Relaxed surfaces of PtAg2 (C2/m)

Miller indices refer to the conventional cell with roughly a = 14.8 Å, b = 2.8 Å, c = 7.8 Å, beta = 115.1°. A slab's termination, or an adsorbate's site, needn't be the most stable one. Unless it was free, the lattice is the bulk crystal's, which may come from another functional.

A (001) slab (12 Ag and 6 Pt atoms), relaxed in r2SCAN+rVV10:
18
Lattice="2.799 0 0 -1.3995 7.4281 0 0 0 26.1086" pbc="T T F"
Ag 1.399 0.909 7.198
Ag 1.399 5.774 7.187
Pt 0 3.358 7.267
Ag 1.399 2.463 9.548
Pt 1.399 7.408 9.5
Ag 0 4.95 9.58
Ag 0 1.62 11.866
Pt 1.399 4.072 11.909
Ag 0 6.571 11.869
Pt 0 0.008 14.199
Ag 1.399 2.46 14.242
Ag 0 4.938 14.24
Ag 0 6.558 16.529
Ag 0 1.617 16.561
Pt 1.399 4.1 16.608
Pt 1.399 0.723 18.842
Ag 0 3.171 18.911
Ag 1.399 5.735 18.922

A (100) slab (12 Ag and 6 Pt atoms), relaxed in r2SCAN+rVV10 with the first 6 atoms held:
18
Lattice="2.799 0 0 0 7.7783 0 0 0 26.0205" pbc="T T F"
Ag 0 7.066 11.645
Pt 1.399 4.581 11.88
Ag 0 2.097 12.116
Pt 1.399 0.363 13.905
Ag 0 5.67 14.097
Ag 1.399 3.181 14.35
Pt 0 4.893 7.287
Ag 1.399 2.473 7.374
Ag 0 7.7 7.589
Ag 1.399 5.987 9.427
Ag 0 3.476 9.684
Pt 1.399 1.004 9.807
Ag 0 1.399 16.104
Ag 1.399 6.681 16.334
Pt 0 4.183 16.617
Ag 1.399 2.447 18.382
Pt 0 0.019 18.541
Ag 1.399 5.363 18.774

A (201) slab (18 Ag and 9 Pt atoms), relaxed in r2SCAN+rVV10:
27
Lattice="2.799 0 0 -1.3995 12.8612 0 0 0 25.5021" pbc="T T F"
Ag 1.399 8.657 7.303
Ag 1.399 4.553 7.426
Ag 1.399 0.48 7.552
Pt 0 10.747 8.545
Pt 0 6.64 8.655
Pt 0 2.543 8.786
Ag 1.399 12.752 9.937
Ag 1.399 8.727 10.048
Ag 1.399 4.649 10.199
Ag 1.399 2.004 11.236
Ag 0 10.771 11.444
Ag 0 6.733 11.531
Pt 0 4.096 12.616
Pt 0 0 12.751
Pt 1.399 8.765 12.886
Ag 1.399 6.128 13.971
Ag 1.399 2.09 14.058
Ag 0 10.857 14.266
Ag 0 8.212 15.303
Ag 0 4.134 15.454
Ag 0 0.109 15.565
Pt 1.399 10.318 16.716
Pt 1.399 6.222 16.847
Pt 1.399 2.115 16.957
Ag 0 12.382 17.95
Ag 0 8.308 18.076
Ag 0 4.204 18.199

A (31-2) slab (30 Ag and 15 Pt atoms), relaxed in r2SCAN+rVV10:
45
Lattice="8.2404 0 0 -2.9652 8.0007 0 0 0 23.7878" pbc="T T F"
Ag 3.201 1.172 7.178
Ag 2.294 3.941 7.222
Pt 1.225 6.601 7.347
Ag -0.524 4.346 7.384
Ag -1.568 7.009 7.397
Pt 0.488 1.753 7.553
Ag 5.913 2.138 7.61
Ag 3.906 7.457 7.642
Pt 4.967 4.834 7.81
Pt 4.724 0.232 9.417
Ag 3.742 2.83 9.384
Ag 2.758 5.536 9.449
Ag 1.916 0.614 9.69
Pt 0.959 3.31 9.701
Ag -0.042 5.953 9.69
Ag 7.37 1.069 9.918
Ag 6.411 3.743 9.915
Pt 5.42 6.42 9.954
Pt 5.192 1.84 11.619
Ag 4.218 4.469 11.643
Ag 3.229 7.16 11.654
Ag 2.391 2.265 11.9
Pt 1.426 4.935 11.894
Ag 0.461 7.605 11.888
Ag -0.377 2.71 12.133
Ag -1.366 5.401 12.145
Pt 0.625 0.03 12.169
Pt 5.673 3.45 13.834
Ag 6.687 0.801 13.87
Ag 4.681 6.126 13.873
Ag 3.901 1.256 14.097
Ag 2.894 3.917 14.097
Pt 1.893 6.56 14.086
Ag 0.094 4.334 14.339
Pt 1.093 1.637 14.371
Ag -0.89 7.04 14.404
Pt 6.126 5.036 15.977
Ag 7.187 2.413 16.145
Pt 5.329 0.116 16.235
Ag 5.18 7.732 16.178
Ag 4.42 2.861 16.391
Pt 1.628 3.269 16.441
Ag 3.376 5.524 16.404
Ag 2.616 0.697 16.61
Ag 0.558 5.929 16.566
